Relaxed surfaces of S3Sr4Sb2Be2 (P-3m1)

Miller indices refer to the conventional cell with roughly a = 4.2 Å, c = 18.3 Å. A slab's termination, or an adsorbate's site, needn't be the most stable one. Unless it was free, the lattice is the bulk crystal's, which may come from another functional.

A (0001) slab (2 Be, 3 S, 2 Sb and 4 Sr atoms), relaxed in r2SCAN+rVV10:
11
Lattice="4.244 0 0 -2.122 3.6754 0 0 0 31.4595" pbc="T T F"
Be 0 2.45 8.029
Sb 2.122 1.225 8.154
Sr 0 0 10.506
S 0 2.45 12.247
Sr 2.122 1.225 13.99
S 0 0 15.73
Sr 0 2.45 17.47
S 2.122 1.225 19.213
Sr 0 0 20.953
Sb 0 2.45 23.305
Be 2.122 1.225 23.43

A (01-13) slab (8 Be, 12 S, 8 Sb and 16 Sr atoms), relaxed in r2SCAN+rVV10:
44
Lattice="4.244 0 0 -2.122 21.1093 0 0 0 26.8612" pbc="T T F"
Sb 0 10.352 8.45
Sr 2.122 12.837 8.427
Be 2.122 9.148 8.477
S 0 14.92 8.507
Sr 2.122 17.029 8.693
S 0 19.13 8.768
Sr 0 0.115 8.925
Sb 2.122 6.821 8.885
S 2.122 2.23 8.977
Sr 0 4.298 9.079
Be 0 8.005 9.718
Be 0 11.092 10.92
Sr 0 14.749 11.502
Sb 2.122 12.263 11.632
S 2.122 16.857 11.651
Sr 0 18.97 11.77
S 2.122 21.088 11.881
Sr 2.122 2.101 11.972
S 0 4.225 12.062
Sb 0 8.833 12.115
Sr 2.122 6.348 12.191
Be 2.122 9.994 12.824
Be 2.122 13.036 14.037
Sb 0 14.196 14.746
Sr 2.122 16.681 14.67
S 0 18.804 14.799
Sr 2.122 20.928 14.89
S 2.122 1.941 14.98
Sr 0 4.059 15.091
S 2.122 6.172 15.21
Sb 2.122 10.767 15.23
Sr 0 8.28 15.359
Be 0 11.937 15.942
Be 0 15.024 17.143
Sr 0 18.731 17.782
Sr 2.122 1.805 17.936
S 2.122 20.799 17.884
Sb 2.122 16.208 17.977
S 0 3.9 18.093
Sr 2.122 6 18.168
S 0 8.109 18.354
Sr 2.122 10.192 18.434
Sb 0 12.677 18.411
Be 2.122 13.881 18.384

A (01-14) slab (8 Be, 12 S, 8 Sb and 16 Sr atoms), relaxed in r2SCAN+rVV10:
44
Lattice="4.244 0 0 0 23.2414 0 0 0 25.7127" pbc="T T F"
Sb 2.122 6.422 7.59
Sr 0 3.899 8.039
S 2.122 1.798 8.277
Be 0 7.297 8.358
Sr 0 22.979 8.495
S 2.122 20.863 8.637
Sr 0 18.811 8.847
S 2.122 16.689 8.969
Sr 0 14.655 9.128
Sb 2.122 12.196 9.454
Be 0 11.032 9.625
Sb 0 8.791 10.415
Sr 2.122 6.253 10.901
Be 2.122 10.06 11.038
S 0 4.192 11.091
Sr 2.122 2.087 11.244
S 0 23.22 11.452
Sr 2.122 21.136 11.625
Be 2.122 13.205 11.827
S 0 18.997 11.812
Sr 2.122 16.919 11.955
Sb 0 14.445 12.391
Sb 2.122 11.121 13.322
Sr 0 8.648 13.758
S 2.122 6.569 13.9
Be 0 12.361 13.885
Sr 0 4.431 14.088
S 2.122 2.346 14.261
Sr 0 0.238 14.468
S 2.122 21.374 14.622
Be 0 15.506 14.675
Sr 0 19.313 14.812
Sb 2.122 16.775 15.298
Be 2.122 14.535 16.088
Sb 0 13.37 16.259
Sr 2.122 10.911 16.585
S 0 8.878 16.744
Sr 2.122 6.755 16.866
S 0 4.703 17.076
Sr 2.122 2.588 17.217
S 0 0.526 17.436
Be 2.122 18.27 17.354
Sr 2.122 21.668 17.673
Sb 0 19.144 18.123
